Relaxed crystal structures

CsFeI3 (C2/c), relaxed in r2SCAN+U+rVV10:
{"group": "C2/c", "cell": {"a": 8.064, "b": 14.081, "c": 6.803, "beta": 90.54}, "sites": [["Cs", "4e", 0, 0.3311, 0.25], ["Fe", "4a", 0, 0, 0], ["I", "4e", 0, 0.8355, 0.25], ["I", "8f", 0.2462, 0.0807, 0.2619]]}

TlFeI3 (Pnma), relaxed in r2SCAN+U+rVV10:
{"group": "Pnma", "cell": {"a": 9.967, "b": 4.266, "c": 15.856}, "sites": [["Tl", "4c", 0.449, 0.25, 0.8285], ["Fe", "4c", 0.1607, 0.25, 0.0531], ["I", "4c", 0.2769, 0.25, 0.2106], ["I", "4c", 0.1715, 0.25, 0.4931], ["I", "4c", 0.0233, 0.25, 0.8961]]}

Cs3FeI5 (I4/mcm), relaxed in r2SCAN+U+rVV10:
{"group": "I4/mcm", "cell": {"a": 10.028, "c": 16.442}, "sites": [["Cs", "4a", 0, 0, 0.25], ["Cs", "8h", 0.6531, 0.1531, 0], ["Fe", "4b", 0, 0.5, 0.25], ["I", "4c", 0, 0, 0], ["I", "16l", 0.1493, 0.6493, 0.153]]}

Cs3FeI5 (Pma2), relaxed in r2SCAN+U+rVV10:
{"group": "Pma2", "cell": {"a": 9.065, "b": 9.198, "c": 19.043}, "sites": [["Cs", "2c", 0.25, -0.0003, 0.0004], ["Cs", "2c", 0.25, 0.5001, 0], ["Cs", "2c", 0.25, -0.0035, 0.2392], ["Cs", "2c", 0.25, 0.5051, 0.2361], ["Cs", "2c", 0.25, 0.0009, 0.7732], ["Cs", "2c", 0.25, 0.4982, 0.7511], ["Fe", "2a", 0, 0, 0.5702], ["Fe", "2c", 0.25, 0.288, 0.4314], ["I", "4d", 0.001, 0.2484, 0.118], ["I", "4d", -0.0003, 0.2569, 0.8807], ["I", "4d", 0.0099, 0.2535, 0.3506], ["I", "4d", -0.0027, 0.2298, 0.6513], ["I", "2c", 0.25, 0.0044, 0.4895], ["I", "2c", 0.25, 0.5014, 0.5154]]}

Tl3FeI5 (Pma2), relaxed in r2SCAN+U+rVV10:
{"group": "Pma2", "cell": {"a": 8.43, "b": 8.448, "c": 18.694}, "sites": [["Tl", "2c", 0.25, -0.0002, 0], ["Tl", "2c", 0.25, 0.4996, 0.0013], ["Tl", "2c", 0.25, 0.0099, 0.2244], ["Tl", "2c", 0.25, 0.4965, 0.223], ["Tl", "2c", 0.25, -0.0002, 0.776], ["Tl", "2c", 0.25, 0.4998, 0.7793], ["Fe", "2a", 0, 0, 0.5822], ["Fe", "2c", 0.25, 0.2912, 0.4182], ["I", "4d", 0.0008, 0.2489, 0.1083], ["I", "4d", 0.0002, 0.2533, 0.8856], ["I", "4d", 0.0026, 0.2503, 0.3297], ["I", "4d", 0.0004, 0.2493, 0.6648], ["I", "2c", 0.25, 0.0019, 0.4908], ["I", "2c", 0.25, 0.5164, 0.5063]]}

Tl3FeI5 (P21/m), relaxed in r2SCAN+U+rVV10:
{"group": "P2_1/m", "cell": {"a": 12.651, "b": 8.441, "c": 18.692, "beta": 90.41}, "sites": [["Tl", "2e", 0.1661, 0.25, 0.0003], ["Tl", "2e", 0.4999, 0.25, 0.0008], ["Tl", "2e", 0.8335, 0.25, -0.002], ["Tl", "2e", 0.1685, 0.25, 0.7747], ["Tl", "2e", 0.4936, 0.25, 0.7798], ["Tl", "2e", 0.8317, 0.25, 0.778], ["Tl", "2e", 0.8389, 0.25, 0.2212], ["Tl", "2e", 0.5024, 0.25, 0.2256], ["Tl", "2e", 0.1706, 0.25, 0.2233], ["Fe", "4f", 0.8262, 0.0104, 0.582], ["Fe", "2e", 0.3623, 0.25, 0.5799], ["I", "4f", 0.0009, -0.0016, 0.8887], ["I", "4f", 0.3315, -0.0022, 0.8886], ["I", "4f", 0.664, -0.0013, 0.8889], ["I", "4f", -0.0043, 0.0009, 0.6657], ["I", "4f", 0.3307, 0.004, 0.6692], ["I", "4f", 0.6644, 0.001, 0.6682], ["I", "2e", 0.1724, 0.25, 0.5038], ["I", "2e", 0.5127, 0.25, 0.4925], ["I", "2e", 0.841, 0.25, 0.4912]]}

Tl3FeI5 (Ibam), relaxed in r2SCAN+U+rVV10:
{"group": "Ibam", "cell": {"a": 8.895, "b": 9.014, "c": 16.581}, "sites": [["Tl", "4a", 0, 0, 0.25], ["Tl", "8j", 0.1416, 0.3544, 0], ["Fe", "4b", 0.5, 0, 0.25], ["I", "4c", 0, 0, 0], ["I", "16k", 0.161, 0.335, 0.3501]]}
